Relaxed point defects in GeAsCuS (Pmn21)

Each is one defect in a periodic cell, named by the atoms that it adds and removes. Nearby atoms may have rearranged, and its site needn't be the most stable one. Unless it was free, the lattice is the bulk crystal's, which may come from another functional.

Ge in place of one Cu atom (As12Cu11Ge13S12, charge +3), loosely relaxed in r2SCAN:
48
Lattice="3.8317 -6.6192 6.3255 3.8317 -6.6192 -6.3255 7.6634 6.6192 0" pbc="T T T"
As 3.824 -6.072 -3.989
As 7.685 -5.922 -3.952
S 5.802 -2.823 -3.874
S 9.575 -2.839 -3.873
Ge 5.839 -7.327 -3.221
Ge 9.48 -0.721 -3.212
Ge 5.716 -0.591 -3.221
Ge 3.836 -3.763 -3.039
Cu 7.687 -3.769 -2.976
Cu 11.475 -3.74 -2.975
As 5.787 -7.34 -0.759
As 9.588 -7.323 -0.781
As 1.934 -0.666 -0.782
As 5.75 -0.679 -0.772
As 9.542 -0.734 -0.757
S 7.688 -10.397 -0.733
S 3.829 -3.783 -0.7
S 7.664 -3.788 -0.696
S 11.5 -3.792 -0.69
S 7.68 2.825 -0.698
Ge 7.651 -12.538 -0.193
Ge 3.827 -6.04 -0.117
Ge 7.693 -5.93 -0.107
Ge 11.5 -5.946 -0.125
Ge 3.851 0.714 -0.103
Ge 7.66 0.693 -0.068
Cu 5.78 -9.544 0.14
Cu 9.583 -9.503 0.171
Cu 9.591 -2.908 0.178
Cu 1.907 -2.832 0.167
Cu 5.775 -2.848 0.171
Cu 5.775 3.737 0.171
As 3.812 -5.914 2.35
S 5.709 -9.458 2.445
As 7.655 -5.873 2.368
As 11.476 -5.919 2.358
S 1.894 -2.823 2.441
S 5.753 -2.816 2.438
As 7.662 0.713 2.4
S 9.587 -2.834 2.457
Ge 5.752 -7.214 3.081
Ge 5.762 -0.677 3.069
Ge 9.564 -0.686 3.053
Cu 3.816 -3.737 3.284
Cu 7.649 -3.72 3.341
Cu 11.447 -3.765 3.352
As 9.58 -0.717 5.535
S 7.673 -3.767 5.631

Ge in place of one Cu atom (As12Cu11Ge13S12, charge +1), relaxed in r2SCAN:
48
Lattice="3.8317 -6.6192 6.3255 3.8317 -6.6192 -6.3255 7.6634 6.6192 0" pbc="T T T"
As 7.644 -5.946 -3.963
As 3.821 -5.874 -3.922
S 5.815 -2.812 -3.924
S 9.583 -2.847 -3.881
Ge 5.718 -7.297 -3.281
Ge 9.609 -0.701 -3.282
Ge 5.795 -0.596 -3.292
Cu 7.673 -3.779 -3.015
Cu 11.485 -3.756 -3.011
Ge 3.854 -2.625 -2.462
S 7.683 -10.494 -0.755
As 5.788 -7.384 -0.811
As 9.577 -7.347 -0.792
As 9.53 -0.79 -0.814
As 1.915 -0.725 -0.805
As 5.752 -0.717 -0.822
S 7.669 -3.827 -0.724
S 11.5 -3.822 -0.718
S 7.667 2.793 -0.717
S 3.84 -3.93 -0.528
Ge 7.65 -12.621 -0.075
Ge 3.815 -6.151 -0.109
Ge 7.666 -5.965 -0.119
Ge 11.498 -5.967 -0.124
Ge 3.834 0.645 -0.114
Ge 7.667 0.649 -0.101
Cu 5.794 -9.57 0.108
Cu 9.577 -9.546 0.101
Cu 1.897 -2.878 0.166
Cu 5.796 -2.867 0.174
Cu 9.594 -2.936 0.173
Cu 5.771 3.715 0.163
As 3.762 -5.929 2.345
As 11.55 -5.907 2.345
S 5.725 -9.436 2.413
As 7.648 -5.907 2.352
S 1.905 -2.819 2.445
As 7.657 0.684 2.378
S 5.764 -2.823 2.452
S 9.59 -2.85 2.455
Ge 5.684 -7.224 3.055
Ge 5.735 -0.681 3.058
Ge 9.547 -0.71 3.08
Cu 3.821 -3.751 3.279
Cu 7.662 -3.756 3.322
Cu 11.49 -3.744 3.322
As 9.564 -0.743 5.543
S 7.683 -3.834 5.618

Ge in place of one Cu atom (As12Cu11Ge13S12, charge +2, atomic moments summing to 0.8 μB), loosely relaxed in r2SCAN:
48
Lattice="3.8317 -6.6192 6.3255 3.8317 -6.6192 -6.3255 7.6634 6.6192 0" pbc="T T T"
As 3.822 -5.986 -3.976
As 7.685 -5.907 -3.958
S 5.981 -2.764 -3.988
S 9.631 -2.804 -3.878
Ge 5.755 -0.62 -3.258
Ge 5.796 -7.281 -3.235
Ge 9.527 -0.683 -3.223
Cu 7.751 -3.75 -2.977
Cu 11.495 -3.745 -2.989
Ge 3.85 -3.587 -3
As 5.772 -7.333 -0.775
As 9.584 -7.326 -0.8
As 1.923 -0.697 -0.774
As 5.748 -0.724 -0.792
As 9.552 -0.745 -0.765
S 7.671 -10.42 -0.709
S 7.664 -3.807 -0.697
S 11.491 -3.807 -0.707
S 7.669 2.805 -0.698
S 3.813 -3.859 -0.547
Ge 7.651 -12.564 -0.146
Ge 3.822 -6.058 -0.055
Ge 11.492 -5.952 -0.117
Ge 7.682 -5.949 -0.104
Ge 3.849 0.674 -0.108
Ge 7.657 0.662 -0.085
Cu 5.756 -9.521 0.12
Cu 9.607 -9.517 0.087
Cu 1.894 -2.854 0.186
Cu 5.765 -2.879 0.182
Cu 9.591 -2.911 0.176
Cu 5.766 3.723 0.17
S 5.563 -9.399 2.387
As 3.798 -5.907 2.397
As 7.654 -5.914 2.368
As 11.489 -5.904 2.36
As 7.661 0.709 2.384
S 1.907 -2.794 2.464
S 5.75 -2.816 2.457
S 9.559 -2.822 2.452
Ge 5.718 -7.233 3.082
Ge 5.753 -0.671 3.059
Ge 9.558 -0.684 3.076
Cu 3.815 -3.727 3.317
Cu 7.651 -3.749 3.314
Cu 11.406 -3.766 3.357
S 7.698 -3.812 5.597
As 9.571 -0.724 5.554

Ge in place of one As atom (As23Cu24Ge25S24, charge -1), relaxed in r2SCAN:
96
Lattice="0 -13.2383 0 11.4952 -6.6192 0 0 -6.6192 12.651" pbc="T T T"
Cu 5.753 -16.172 0.167
Cu 9.595 -16.174 0.154
Cu 1.906 -9.55 0.151
Cu 5.746 -9.553 0.17
Cu 9.582 -9.544 0.176
Cu 1.915 -2.921 0.179
S 5.757 -16.017 2.45
S 9.587 -16.009 2.445
As 3.833 -12.522 2.395
As 7.659 -12.496 2.381
Ge 0.001 -12.407 2.416
S 1.906 -9.39 2.444
As 0.002 -5.883 2.378
As 3.836 -5.876 2.382
As 7.664 -5.902 2.396
S 5.736 -9.398 2.453
S 9.554 -9.404 2.457
S 1.937 -2.785 2.459
Ge 1.862 -13.848 3.04
Ge 9.638 -7.23 3.04
Ge 5.752 -13.873 3.068
Ge 9.576 -13.868 3.063
Ge 1.924 -7.251 3.063
Ge 5.746 -7.253 3.066
Cu 3.842 -16.93 3.335
Cu 7.674 -16.939 3.322
Cu 3.817 -10.325 3.321
Cu 7.65 -10.311 3.335
Cu 11.492 -10.295 3.287
Cu -0.001 -10.274 3.357
As 9.573 -20.59 5.516
As 1.919 -13.972 5.516
As 5.745 -13.981 5.54
As 9.58 -13.981 5.535
As 1.911 -7.362 5.535
As 5.746 -7.362 5.54
S 3.837 -17.089 5.613
S 7.663 -17.09 5.611
S 0.001 -10.455 5.639
S 3.833 -10.47 5.61
S 7.66 -10.47 5.613
S -0.001 -3.847 5.594
Ge 7.666 -19.237 6.236
Ge 11.492 -19.233 6.223
Ge 3.822 -12.618 6.236
Ge 7.66 -12.616 6.233
Ge 11.493 -12.608 6.232
Ge 3.827 -5.997 6.233
Cu 1.916 -16.158 6.452
Cu 5.751 -16.172 6.496
Cu 9.575 -16.172 6.494
Cu 1.924 -9.552 6.494
Cu 5.747 -9.553 6.494
Cu 9.581 -9.538 6.453
As 3.835 -19.112 8.703
As 7.662 -19.115 8.707
As 0 -12.5 8.699
As 3.835 -12.498 8.707
As 7.663 -12.493 8.702
As 11.493 -12.505 8.701
S 9.571 -22.628 8.754
S 1.92 -16.009 8.753
S 5.746 -16.007 8.778
S 9.574 -16.007 8.775
S 1.919 -9.387 8.775
S 5.746 -9.388 8.776
Ge 5.749 -20.483 9.404
Ge 9.58 -20.491 9.393
Ge 1.918 -13.871 9.392
Ge 5.752 -13.864 9.406
Ge 9.573 -13.866 9.412
Ge 1.924 -7.245 9.409
Cu 11.493 -23.542 9.609
Cu 11.494 -16.924 9.649
Cu 3.828 -16.923 9.661
Cu 7.66 -16.924 9.658
Cu 3.832 -10.306 9.658
Cu 7.664 -10.305 9.661
S 7.667 -23.711 11.942
As 5.737 -20.598 11.872
As 9.572 -20.599 11.865
S 0.003 -17.082 11.89
S 3.829 -17.091 11.942
S 7.662 -17.083 11.939
As 1.918 -13.976 11.863
As 5.749 -13.979 11.874
As 9.598 -13.97 11.87
S 0.001 -10.467 11.935
S 3.832 -10.462 11.939
As 1.893 -7.351 11.867
Ge 11.492 -25.826 12.625
Ge 3.813 -19.238 12.577
Ge 7.654 -19.227 12.562
Ge 11.491 -19.23 12.559
Ge 3.832 -12.606 12.563
Ge 7.672 -12.62 12.578
